Relaxed surfaces of MgAuSn (F-43m)

Miller indices refer to the conventional cell with roughly a = 6.4 Å. A slab's termination, or an adsorbate's site, needn't be the most stable one. Unless it was free, the lattice is the bulk crystal's, which may come from another functional.

A (111) slab (4 Au, 4 Mg and 4 Sn atoms), relaxed in r2SCAN with the first 6 atoms held:
12
Lattice="4.5532 0 0 -2.2766 3.9432 0 0 0 27.3319" pbc="T T F"
Mg 2.277 1.314 10.878
Au 0 0 11.807
Sn 0 2.629 12.737
Mg 0 0 14.595
Au 0 2.629 15.525
Sn 2.277 1.314 16.454
Mg 0 2.629 7.511
Au 2.277 1.314 8.143
Sn 0 0 8.932
Mg 0 2.629 18.303
Au 2.277 1.314 19.254
Sn 0 0 20.059

A (110) slab (7 Au, 7 Mg and 7 Sn atoms), relaxed in r2SCAN:
21
Lattice="4.5532 0 0 0 6.4392 0 0 0 27.9797" pbc="T T F"
Sn 0 6.374 6.996
Au 2.277 1.479 7.278
Mg 0 3.087 7.324
Sn 2.277 3.253 9.427
Au 0 4.883 9.416
Mg 2.277 6.431 9.499
Sn 0 0.058 11.722
Au 2.277 1.666 11.715
Mg 0 3.271 11.716
Mg 2.277 0.056 13.99
Sn 2.277 3.265 13.99
Au 0 4.893 13.99
Sn 0 0.058 16.258
Au 2.277 1.666 16.264
Mg 0 3.271 16.263
Mg 2.277 6.431 18.481
Sn 2.277 3.253 18.553
Au 0 4.883 18.563
Au 2.277 1.479 20.702
Mg 0 3.087 20.656
Sn 0 6.374 20.983

A (331) slab (10 Au, 10 Mg and 10 Sn atoms), relaxed in r2SCAN with the first 12 atoms held:
30
Lattice="4.5532 0 0 2.2766 9.9235 0 0 0 28.354" pbc="T T F"
Mg 4.553 4.178 11.592
Au 2.277 2.611 11.961
Sn 4.553 1.045 12.33
Mg 2.277 7.834 13.069
Au 4.553 6.267 13.438
Sn 2.277 4.701 13.808
Mg 2.277 1.567 14.546
Au 0 0 14.916
Sn 4.553 8.357 15.285
Mg 4.553 5.223 16.024
Au 2.277 3.656 16.393
Sn 4.553 2.089 16.762
Au 2.277 1.254 7.697
Mg 4.553 2.704 7.659
Sn 2.277 9.598 7.705
Mg 2.277 6.758 8.714
Au 4.553 5.177 9.046
Sn 2.277 3.647 9.276
Mg 2.277 0.448 10.209
Au 2.277 8.87 10.487
Sn 4.553 7.294 10.844
Mg 2.277 8.926 17.532
Au 4.553 7.354 17.855
Sn 2.277 5.764 18.207
Mg 2.277 2.466 18.93
Au 4.553 0.992 19.429
Sn 4.553 9.343 19.828
Mg 4.553 6.15 20.308
Au 2.277 4.555 20.668
Sn 4.553 3.146 21.194

A (100) slab (10 Au, 10 Mg and 10 Sn atoms), relaxed in r2SCAN:
30
Lattice="6.4392 0 0 0 6.4392 0 0 0 30.4181" pbc="T T F"
Au 1.61 4.829 7.632
Sn 6.3 0.14 8.659
Sn 3.359 3.08 8.659
Mg 3.272 0.051 8.906
Mg 6.387 3.168 8.906
Au 1.61 1.61 10.361
Au 4.829 4.829 10.361
Mg 0.001 -0.001 11.931
Mg 3.219 3.22 11.931
Sn 0.005 3.224 12.002
Sn 3.215 6.434 12.002
Au 4.829 1.61 13.587
Au 1.61 4.829 13.59
Mg 3.22 0 15.209
Sn 6.435 0 15.209
Mg 0 3.22 15.209
Sn 3.224 3.22 15.209
Au 1.61 1.61 16.828
Au 4.829 4.829 16.831
Sn 3.215 0.005 18.416
Sn 0.005 3.215 18.416
Mg 0.001 0.001 18.487
Mg 3.219 3.219 18.487
Au 4.829 1.61 20.057
Au 1.61 4.829 20.057
Mg 6.387 3.271 21.512
Mg 3.272 6.388 21.512
Sn 3.359 3.359 21.759
Sn 6.3 6.299 21.759
Au 1.61 1.61 22.786

A (211) slab (10 Au, 10 Mg and 10 Sn atoms), relaxed in r2SCAN with the first 9 atoms held:
30
Lattice="4.5532 0 0 0 11.1531 0 0 0 27.464" pbc="T T F"
Au 0 0.929 12.418
Sn 0 3.718 12.418
Mg 0 9.294 12.418
Sn 2.277 0 13.732
Mg 2.277 5.577 13.732
Au 2.277 8.365 13.732
Mg 0 1.859 15.046
Au 0 4.647 15.046
Sn 0 7.435 15.046
Mg 0 2.481 7.928
Sn 2.277 4.103 8.286
Au 2.277 1.217 8.641
Mg 2.277 9.522 8.905
Sn 0 0.035 9.714
Mg 0 5.53 9.757
Au 0 8.374 9.862
Au 2.277 4.62 11.092
Sn 2.277 7.374 11.075
Mg 2.277 1.934 11.214
Au 2.277 0.926 16.341
Mg 2.277 9.297 16.348
Sn 2.277 3.762 16.363
Mg 0 5.568 17.681
Au 0 8.338 17.686
Sn 0 11.094 17.671
Mg 2.277 2.014 18.828
Sn 2.277 7.46 18.939
Au 2.277 4.724 19.061
Au 0 1.322 20.015
Sn 0 3.982 20.43
